Relaxed surfaces of Li2MgB4C4 (C2/m)

Miller indices refer to the conventional cell with roughly a = 9.5 Å, b = 10.9 Å, c = 7.1 Å, beta = 90.0°. A slab's termination, or an adsorbate's site, needn't be the most stable one. Unless it was free, the lattice is the bulk crystal's, which may come from another functional.

A (001) slab (32 B, 32 C, 16 Li and 8 Mg atoms), relaxed in r2SCAN+rVV10 with the first 40 atoms held:
88
Lattice="7.2272 0 0 -1.023 7.1544 0 0 0 28.6531" pbc="T T F"
C 2.101 0.325 12.501
B 0.548 0.631 12.495
C 0.024 2.125 12.501
C 5.707 6.582 12.452
C 4.687 1.226 12.637
B 3.149 1.518 12.569
B 5.694 2.442 12.595
C 2.597 2.995 12.619
B 1.057 3.332 12.569
C 0.55 4.813 12.637
B 6.225 5.075 12.584
B 1.611 5.982 12.595
B 4.143 6.881 12.584
C 5.177 3.912 12.664
B 3.623 4.178 12.665
C 3.14 5.679 12.664
Li 3.637 0.027 14.327
Li 6.213 0.926 14.327
Li 1.587 1.83 14.289
Li 4.175 2.693 14.327
Li -0.488 3.604 14.327
Li 2.075 4.515 14.327
Li 0.037 6.282 14.327
Li 4.663 5.378 14.364
C 3.11 1.529 15.989
C 5.7 2.394 16.016
B 2.627 3.03 15.988
C 1.073 3.296 15.989
C 3.653 4.212 16.034
C 1.563 5.982 16.016
B 2.107 0.327 16.069
B 4.639 1.225 16.058
B 0.025 2.132 16.069
B 5.194 3.875 16.084
B 0.556 4.766 16.058
B 3.101 5.69 16.084
C 0.543 0.626 16.201
C 6.226 5.082 16.152
B 5.703 6.576 16.158
C 4.15 6.882 16.152
Li 4.208 2.521 7.38
Li 1.979 4.463 7.387
Li 4.668 5.524 7.503
Li -0.058 6.441 7.524
B 2.569 2.958 8.743
C 3.616 4.172 8.68
C 3.092 1.487 8.839
C 1.028 3.254 8.799
B 5.182 3.825 8.825
C 1.514 5.947 8.819
B 2.09 0.315 8.923
B 4.609 1.163 8.922
B -0.012 2.092 8.863
C 5.665 2.344 8.858
B 0.499 4.712 8.86
C 6.178 5.058 8.945
B 3.053 5.677 8.867
C 0.523 0.597 9.129
B 5.664 6.561 9.07
C 4.11 6.827 9.079
Mg 6.007 1.097 10.742
Mg 1.742 2.027 10.684
Mg 4.457 5.143 10.744
Mg 0.233 6.092 10.739
Mg 6.005 1.116 17.93
Mg 1.816 2.06 17.892
Mg 0.234 6.115 17.908
Mg 4.47 5.147 17.97
C 5.716 6.6 19.517
C 2.124 0.332 19.687
B 0.571 0.616 19.672
B 6.228 5.1 19.709
B 4.153 6.857 19.706
B 3.178 1.539 19.77
C 0.037 2.131 19.823
C 2.621 3.006 19.81
B 1.09 3.362 19.782
C 5.189 3.926 19.838
C 0.546 4.818 19.759
C 3.141 5.672 19.801
B 1.612 5.955 19.759
C 4.704 1.215 19.859
B 5.682 2.456 19.858
B 3.64 4.185 19.914
Li 6.294 0.752 21.163
Li 1.634 1.824 21.18
Li -0.501 3.779 21.242
Li 2.627 7.087 21.19

A (001) slab (32 B, 32 C, 16 Li and 8 Mg atoms), relaxed in r2SCAN+rVV10:
88
Lattice="7.2272 0 0 -1.023 7.1544 0 0 0 28.715" pbc="T T F"
Mg 1.544 1.862 7.296
Mg -0.092 6.16 7.333
C 2.068 0.3 8.955
B 0.48 0.604 9.04
B 3.136 1.494 8.976
C 0.002 2.101 9.023
B 5.662 2.385 8.984
C 2.582 2.981 8.963
B 1.022 3.305 8.99
B 3.62 4.181 8.971
C 0.515 4.787 9.023
B 1.587 5.952 8.991
B 4.123 6.855 9.006
C 4.659 1.186 9.072
C 5.155 3.86 9.089
B 6.161 5.039 9.068
C 3.113 5.66 9.074
C 5.681 6.551 9.073
Li 3.601 0.004 10.736
Li 1.566 1.821 10.717
Li 4.149 2.68 10.72
Li 6.707 3.533 10.74
Li 2.077 4.498 10.728
Li 6.173 0.887 10.75
Li 4.637 5.356 10.759
Li -0.01 6.244 10.766
C 3.089 1.5 12.432
B 2.606 3.002 12.424
C 1.051 3.267 12.428
B 2.083 0.299 12.512
B 4.618 1.196 12.503
B 0.002 2.101 12.518
C 5.679 2.367 12.472
B 5.173 3.849 12.525
C 3.631 4.184 12.475
B 0.533 4.737 12.493
B 3.081 5.663 12.522
C 1.542 5.953 12.455
C 6.204 5.055 12.603
B 5.68 6.548 12.612
C 4.128 6.855 12.61
C 0.521 0.597 12.659
Mg 1.753 2.019 14.328
Mg 5.999 1.091 14.362
Mg 4.474 5.162 14.387
Mg 0.228 6.09 14.353
C 2.1 0.326 16.105
B 0.547 0.633 16.103
C 0.023 2.126 16.112
C 5.706 6.584 16.056
B 3.146 1.518 16.193
B 5.695 2.444 16.222
C 2.596 2.996 16.24
B 1.055 3.332 16.19
C 0.548 4.814 16.243
B 6.225 5.08 16.197
B 1.609 5.985 16.212
B 4.145 6.882 16.203
C 4.685 1.228 16.26
C 5.176 3.914 16.287
B 3.622 4.179 16.291
C 3.139 5.681 16.283
Li 6.237 0.937 17.949
Li 3.649 0.023 17.979
Li 1.59 1.825 17.956
Li 4.15 2.683 17.987
Li -0.479 3.648 17.975
Li 2.078 4.501 17.995
Li 4.661 5.36 17.998
Li 0.054 6.294 17.965
C 0.546 0.63 19.642
C 3.114 1.521 19.641
B 0.066 2.142 19.647
C 1.073 3.321 19.626
C 1.568 5.995 19.643
B 2.104 0.326 19.709
B 4.64 1.229 19.724
C 5.712 2.394 19.692
B 2.607 2.999 19.744
B 5.205 3.876 19.725
B 0.565 4.795 19.731
C 6.225 5.08 19.692
B 3.091 5.687 19.739
B 5.747 6.577 19.675
C 3.645 4.2 19.752
C 4.159 6.881 19.76
Mg 6.319 1.021 21.382
Mg 4.683 5.319 21.419

A (001) slab (48 B, 48 C, 24 Li and 12 Mg atoms), relaxed in r2SCAN+rVV10 with the first 48 atoms held:
132
Lattice="7.2272 0 0 -1.023 7.1544 0 0 0 35.8815" pbc="T T F"
Mg 1.753 2.021 14.327
Mg 5.995 1.092 14.357
Mg 4.475 5.16 14.388
Mg 0.232 6.089 14.357
C 2.101 0.325 16.115
B 0.548 0.631 16.109
C 0.024 2.125 16.115
C 5.707 6.582 16.067
B 3.149 1.518 16.184
B 5.694 2.442 16.209
C 2.597 2.995 16.233
B 1.057 3.332 16.184
B 6.225 5.075 16.198
B 1.611 5.982 16.209
B 4.143 6.881 16.198
C 4.687 1.226 16.251
C 5.177 3.912 16.278
B 3.623 4.178 16.279
C 0.55 4.813 16.251
C 3.14 5.679 16.278
Li 3.637 0.027 17.941
Li 6.213 0.926 17.941
Li 1.587 1.83 17.903
Li 4.175 2.693 17.941
Li -0.488 3.604 17.941
Li 2.075 4.515 17.941
Li 0.037 6.282 17.941
Li 4.663 5.378 17.978
C 3.11 1.529 19.604
C 5.7 2.394 19.63
B 2.627 3.03 19.602
C 1.073 3.296 19.604
C 3.653 4.212 19.649
C 1.563 5.982 19.63
B 2.107 0.327 19.684
B 4.639 1.225 19.672
B 0.025 2.132 19.684
B 5.194 3.875 19.698
B 0.556 4.766 19.672
B 3.101 5.69 19.698
C 0.543 0.626 19.815
C 6.226 5.082 19.767
B 5.703 6.576 19.772
C 4.15 6.882 19.767
Mg 6.018 1.118 21.524
Mg 1.776 2.048 21.493
Mg 0.255 6.116 21.524
Mg 4.498 5.186 21.555
Mg 1.543 1.865 7.299
Mg -0.093 6.163 7.337
C 2.07 0.305 8.958
B 0.48 0.607 9.045
B 3.136 1.496 8.977
C 0.003 2.105 9.027
B 5.661 2.388 8.986
C 2.584 2.986 8.964
B 1.021 3.308 8.992
B 3.619 4.184 8.972
C 0.516 4.791 9.026
B 1.587 5.954 8.994
B 4.122 6.858 9.009
C 4.66 1.19 9.074
C 5.156 3.864 9.092
B 6.16 5.042 9.072
C 3.114 5.664 9.077
C 5.682 6.555 9.078
Li 3.6 0.007 10.739
Li 1.569 1.826 10.717
Li 4.15 2.684 10.721
Li 6.708 3.536 10.742
Li 2.078 4.502 10.73
Li 6.172 0.891 10.752
Li 4.636 5.359 10.761
Li -0.008 6.247 10.768
C 3.088 1.502 12.434
B 2.606 3.004 12.425
C 1.051 3.269 12.431
B 2.083 0.301 12.518
B 4.617 1.198 12.503
B 0.002 2.103 12.522
C 5.679 2.368 12.472
B 5.172 3.85 12.527
C 3.631 4.186 12.476
B 0.533 4.739 12.498
B 3.081 5.664 12.525
C 1.542 5.955 12.459
C 6.203 5.056 12.611
B 5.68 6.549 12.62
C 4.127 6.856 12.614
C 0.521 0.599 12.674
C 5.729 6.608 23.208
C 2.123 0.351 23.267
B 0.57 0.658 23.262
C 0.047 2.151 23.27
C 4.708 1.252 23.422
B 3.169 1.543 23.357
B 5.718 2.469 23.384
C 2.619 3.021 23.405
B 1.078 3.357 23.355
C 0.572 4.839 23.41
B 6.248 5.104 23.359
C 3.162 5.706 23.448
B 1.633 6.009 23.378
B 4.167 6.907 23.364
C 5.199 3.939 23.451
B 3.645 4.204 23.457
Li 3.673 0.046 25.143
Li 6.259 0.96 25.113
Li 1.614 1.849 25.12
Li -0.458 3.672 25.14
Li 0.078 6.317 25.13
Li 4.172 2.705 25.151
Li 2.1 4.524 25.16
Li 4.682 5.381 25.164
C 0.568 0.652 26.803
C 3.136 1.544 26.804
B 0.09 2.166 26.81
C 1.094 3.343 26.789
C 1.59 6.018 26.807
B 5.77 6.601 26.837
B 2.128 0.35 26.873
B 4.663 1.254 26.888
C 5.734 2.417 26.856
B 2.631 3.024 26.909
B 5.229 3.899 26.889
C 3.666 4.222 26.918
B 0.589 4.819 26.895
C 6.247 5.102 26.855
B 3.114 5.711 26.904
C 4.181 6.903 26.923
Mg 6.343 1.045 28.544
Mg 4.707 5.343 28.582
